Relaxed structures from a DFT study of these cases:
- trichloro(cyclopentadienyl)hafnium adsorbed on a full inhibitor layer of (dimethylamino)trimethylsilane (bound by SiMe3(NMe2) + H* → SiC3H9* + C2H7N; 2.5 per nm²) on amorphous HfO2 with 6.7 OH per nm²
- the reaction O-[C3H9Si]* + HfCpCl3 → O-Hf(C5H5)Cl2* + [C3H9Si]Cl (HfCpCl3 = trichloro(cyclopentadienyl)hafnium) at a full inhibitor layer of (dimethylamino)trimethylsilane (bound by SiMe3(NMe2) + H* → SiC3H9* + C2H7N; 2.5 per nm²) on amorphous HfO2 with 6.7 OH per nm²
- the reaction O-H* + HfCpCl3 → O-Hf(C5H5)Cl2* + HCl (HfCpCl3 = trichloro(cyclopentadienyl)hafnium) at a full inhibitor layer of (dimethylamino)trimethylsilane (bound by SiMe3(NMe2) + H* → SiC3H9* + C2H7N; 2.5 per nm²) on amorphous HfO2 with 6.7 OH per nm²
- the reaction O-H* + HfCpCl3 → O-HfCl3* + CpH (HfCpCl3 = trichloro(cyclopentadienyl)hafnium) at a full inhibitor layer of (dimethylamino)trimethylsilane (bound by SiMe3(NMe2) + H* → SiC3H9* + C2H7N; 2.5 per nm²) on amorphous HfO2 with 6.7 OH per nm²
- trichloro(cyclopentadienyl)hafnium adsorbed on a full inhibitor layer of (dimethylamino)trimethylsilane (bound by SiMe3(NMe2) + H* → SiC3H9* + C2H7N; 2.5 per nm²), less one molecule per cell, on amorphous HfO2 with 6.7 OH per nm²
- the reaction O-H* + HfCpCl3 → O-HfCl3* + CpH (HfCpCl3 = trichloro(cyclopentadienyl)hafnium) at a full inhibitor layer of (dimethylamino)trimethylsilane (bound by SiMe3(NMe2) + H* → SiC3H9* + C2H7N; 2.5 per nm²), less one molecule per cell, on amorphous HfO2 with 6.7 OH per nm²
- the reaction O-H* + HfCpCl3 → O-Hf(C5H5)Cl2* + HCl (HfCpCl3 = trichloro(cyclopentadienyl)hafnium) at a full inhibitor layer of (dimethylamino)trimethylsilane (bound by SiMe3(NMe2) + H* → SiC3H9* + C2H7N; 2.5 per nm²), less one molecule per cell, on amorphous HfO2 with 6.7 OH per nm²
- the reaction O-[C3H9Si]* + HfCpCl3 → O-Hf(C5H5)Cl2* + [C3H9Si]Cl (HfCpCl3 = trichloro(cyclopentadienyl)hafnium) at a full inhibitor layer of (dimethylamino)trimethylsilane (bound by SiMe3(NMe2) + H* → SiC3H9* + C2H7N; 2.5 per nm²), less one molecule per cell, on amorphous HfO2 with 6.7 OH per nm²

They can include metastable forms and reference structures, such as a clean host or a free molecule. Learned potentials proposed many of the starting structures, and made any amorphous part.

A slab (C11Cl3H35Hf29O63Si2), relaxed in r2SCAN+rVV10 with the first 49 atoms held:
143
Lattice="11.0452 0 0 -0.3012 10.8186 0 0 0 30" pbc="T T F"
H 3.936 6.808 6
O 4.147 7.473 6.655
H 0.503 1.544 7.021
H 2.618 3.776 7.005
O 1.034 0.885 7.479
O 1.971 3.436 7.627
H 6.892 8.544 7.691
O 1.544 9.102 7.87
O 9.528 8.735 8.066
Hf 3.057 7.979 8.209
H 4.377 10.627 8.22
O 2.018 6.307 8.3
O 4.565 9.685 8.312
O 6.901 8.257 8.61
Hf -0.088 9.996 8.559
O 10.165 4.413 8.75
Hf 2.333 1.742 8.914
O 4.261 1.958 8.916
Hf 1.026 4.792 8.981
H 6.879 6.044 8.958
O 9.872 0.572 9.287
O 6.962 5.309 9.578
O 7.571 2.533 9.751
Hf 8.725 8.243 9.782
O 1.72 0.124 9.932
Hf 5.617 9.168 10.042
O 1.548 3.061 10.13
Hf 8.717 4.309 10.109
O 3.958 7.954 10.117
Hf 5.618 2.347 10.356
O 9.403 6.454 10.389
O 10.53 9.066 10.431
O 5.564 0.263 10.567
Hf 8.797 1.012 10.78
O 7.66 9.826 10.836
O 0.983 5.385 10.872
O 5.046 4.194 10.951
O 6.887 7.56 10.973
O 9.74 2.813 11.216
Hf 6.206 5.764 11.69
O 1.466 8.172 11.661
Hf 0.733 10.249 11.7
Hf -0.152 6.857 11.828
Hf 0.517 3.438 11.92
O 7.726 4.499 11.956
O 4.279 2.079 12.061
O 6.846 1.814 12.203
Hf 3.387 7.977 12.179
O 5.192 9.052 12.168
O 9.966 0.172 12.259
O 0.995 1.488 12.343
O 4.18 6.118 12.348
O 2.788 10.182 12.545
Hf 5.158 0.297 12.63
O 10.288 5.045 12.595
Hf 7.386 8.706 12.74
Hf 4.048 3.964 12.818
O 9.405 8.098 12.784
O 2.086 3.973 13.152
O 6.74 6.895 13.469
O 6.702 10.471 13.476
Hf 7.489 3.144 13.595
O 5.807 4.303 13.622
O 0.445 9.908 13.731
O 0.374 6.89 13.924
Hf 10.79 1.07 13.987
O -0.057 3.166 14.2
O 2.999 8.105 14.241
O 8.868 1.744 14.262
O 4.458 0.066 14.524
Hf 10.224 5.165 14.578
Hf 10.144 8.604 14.747
O 8.279 4.705 14.827
O 7.948 8.775 14.824
Hf 2.246 10.078 14.758
O 3.897 2.825 14.991
H 5.779 4.861 14.999
Hf 7.911 0.149 15.134
O 1.564 1.234 15.07
O 6.56 1.897 15.055
Hf 1.867 3.338 15.122
O 3.218 5.219 15.128
Hf 7.409 6.693 15.36
Hf 1.91 6.814 15.387
O 9.627 10.532 15.395
O 9.444 6.848 15.626
O 0.755 5.068 15.793
O 5.868 5.298 15.924
O 0.987 8.627 15.875
Hf 4.891 1.384 15.984
O 3.092 10.74 16.684
O 6.227 10.761 16.68
H 10.808 1.84 16.939
Hf 4.153 4.744 16.903
O 6.61 7.721 16.887
H 6.119 9.834 16.964
O 2.396 3.499 17.197
H 10.141 3.483 17.155
O 2.96 6.539 17.214
H 2.791 0.054 17.422
H 7.473 4.082 17.448
O 4.985 2.81 17.52
H 6.05 7.274 17.53
C 10.689 2.675 17.637
H 2.963 7.013 18.048
Si 1.283 3.16 18.389
H 10.06 2.304 18.452
H 4.997 2.686 18.487
C 7.807 4.249 18.463
H 8.368 6.406 18.474
O 4.917 5.408 18.671
H 4.322 9.863 18.665
H 1.458 0.732 18.854
H 0.824 5.517 18.944
C 8.271 5.469 19.005
C 1.846 1.642 19.324
H 2.932 1.595 19.368
H 7.492 2.263 19.408
C 7.812 3.289 19.501
C 1.142 4.636 19.508
H 5.792 0.022 19.569
C 4.583 10.241 19.656
H 4.079 0.079 19.992
H 2.103 4.853 19.984
Hf 6.089 4.981 20.126
H 3.461 6.928 20.053
Cl 6.488 7.837 20.099
H 0.409 4.458 20.298
H 1.481 1.653 20.354
C 8.578 5.255 20.376
H 2.415 8.281 20.526
Cl 4.906 2.912 20.631
C 8.303 3.906 20.679
C 3.31 7.713 20.797
Si 4.775 8.858 20.864
H 8.926 6.004 21.072
H 8.384 3.444 21.652
H 3.134 7.217 21.751
Cl 5.635 5.656 22.394
C 5.214 9.424 22.569
H 6.082 10.085 22.554
H 4.377 9.982 22.995
H 5.43 8.574 23.218

A slab (C8Cl2H26Hf29O63Si), relaxed in r2SCAN+rVV10 with the first 49 atoms held:
129
Lattice="11.0452 0 0 -0.3012 10.8186 0 0 0 30" pbc="T T F"
H 3.936 6.808 6
O 4.147 7.473 6.655
H 0.503 1.544 7.021
H 2.618 3.776 7.005
O 1.034 0.885 7.479
O 1.971 3.436 7.627
H 6.892 8.544 7.691
O 1.544 9.102 7.87
O 9.528 8.735 8.066
Hf 3.057 7.979 8.209
H 4.377 10.627 8.22
O 2.018 6.307 8.3
O 4.565 9.685 8.312
O 6.901 8.257 8.61
Hf -0.088 9.996 8.559
O 10.165 4.413 8.75
Hf 2.333 1.742 8.914
O 4.261 1.958 8.916
Hf 1.026 4.792 8.981
H 6.879 6.044 8.958
O 9.872 0.572 9.287
O 6.962 5.309 9.578
O 7.571 2.533 9.751
Hf 8.725 8.243 9.782
O 1.72 0.124 9.932
Hf 5.617 9.168 10.042
O 1.548 3.061 10.13
Hf 8.717 4.309 10.109
O 3.958 7.954 10.117
Hf 5.618 2.347 10.356
O 9.403 6.454 10.389
O 10.53 9.066 10.431
O 5.564 0.263 10.567
Hf 8.797 1.012 10.78
O 7.66 9.826 10.836
O 0.983 5.385 10.872
O 5.046 4.194 10.951
O 6.887 7.56 10.973
O 9.74 2.813 11.216
Hf 6.206 5.764 11.69
O 1.466 8.172 11.661
Hf 0.733 10.249 11.7
Hf -0.152 6.857 11.828
Hf 0.517 3.438 11.92
O 7.726 4.499 11.956
O 4.279 2.079 12.061
O 6.846 1.814 12.203
Hf 3.387 7.977 12.179
O 5.192 9.052 12.168
O 9.959 0.166 12.263
O 0.986 1.481 12.338
O 4.176 6.114 12.341
O 2.792 10.178 12.546
Hf 5.157 0.299 12.63
O 10.293 5.042 12.596
Hf 7.386 8.706 12.741
Hf 4.042 3.982 12.799
O 9.404 8.097 12.787
O 2.09 3.913 13.153
O 6.739 6.893 13.467
O 6.694 10.467 13.487
Hf 7.49 3.135 13.601
O 5.801 4.284 13.606
O 0.449 9.907 13.731
O 0.377 6.886 13.921
Hf 10.79 1.066 13.986
O -0.065 3.159 14.209
O 3.005 8.108 14.242
O 8.866 1.733 14.258
O 4.439 0.125 14.522
Hf 10.224 5.162 14.579
Hf 10.151 8.601 14.749
O 8.28 4.702 14.819
O 7.946 8.773 14.831
Hf 2.25 10.081 14.759
H 5.796 4.871 14.939
Hf 7.913 0.143 15.141
O 1.577 1.232 15.062
O 6.568 1.889 15.077
O 3.924 2.869 15.129
Hf 1.859 3.33 15.136
O 3.204 5.213 15.053
Hf 7.413 6.701 15.362
Hf 1.913 6.811 15.385
O 9.63 10.528 15.396
O 9.449 6.845 15.626
O 0.755 5.06 15.794
O 5.872 5.307 15.867
O 0.986 8.624 15.87
Hf 4.914 1.36 16.036
O 3.123 10.7 16.694
O 6.23 10.738 16.691
Hf 4.161 4.688 16.807
O 6.606 7.694 16.914
H 10.896 1.717 17.05
H 6.114 9.813 16.98
H 10.191 3.35 17.226
O 2.391 3.5 17.207
O 2.975 6.485 17.176
H 7.658 4.423 17.511
H 5.984 7.213 17.474
H 2.567 10.735 17.477
O 5.013 2.792 17.58
C 10.757 2.564 17.73
H 3.054 6.926 18.025
Si 1.345 3.13 18.446
H 5.072 2.713 18.541
C 7.917 4.609 18.546
O 4.972 5.45 18.515
H 10.136 2.201 18.555
H 8.244 6.815 18.626
H 0.724 5.457 18.928
H 1.635 0.73 18.973
C 8.22 5.863 19.137
H 3.102 1.63 19.426
C 2.012 1.665 19.403
H 7.723 2.583 19.445
C 1.136 4.634 19.517
C 7.944 3.632 19.567
H 2.09 4.957 19.945
Hf 6.031 5.165 20.049
H 0.449 4.436 20.344
H 1.674 1.692 20.442
C 8.46 5.647 20.519
C 8.288 4.274 20.785
Cl 4.951 3.231 20.935
H 8.693 6.412 21.243
Cl 5.498 6.975 21.463
H 8.359 3.797 21.752
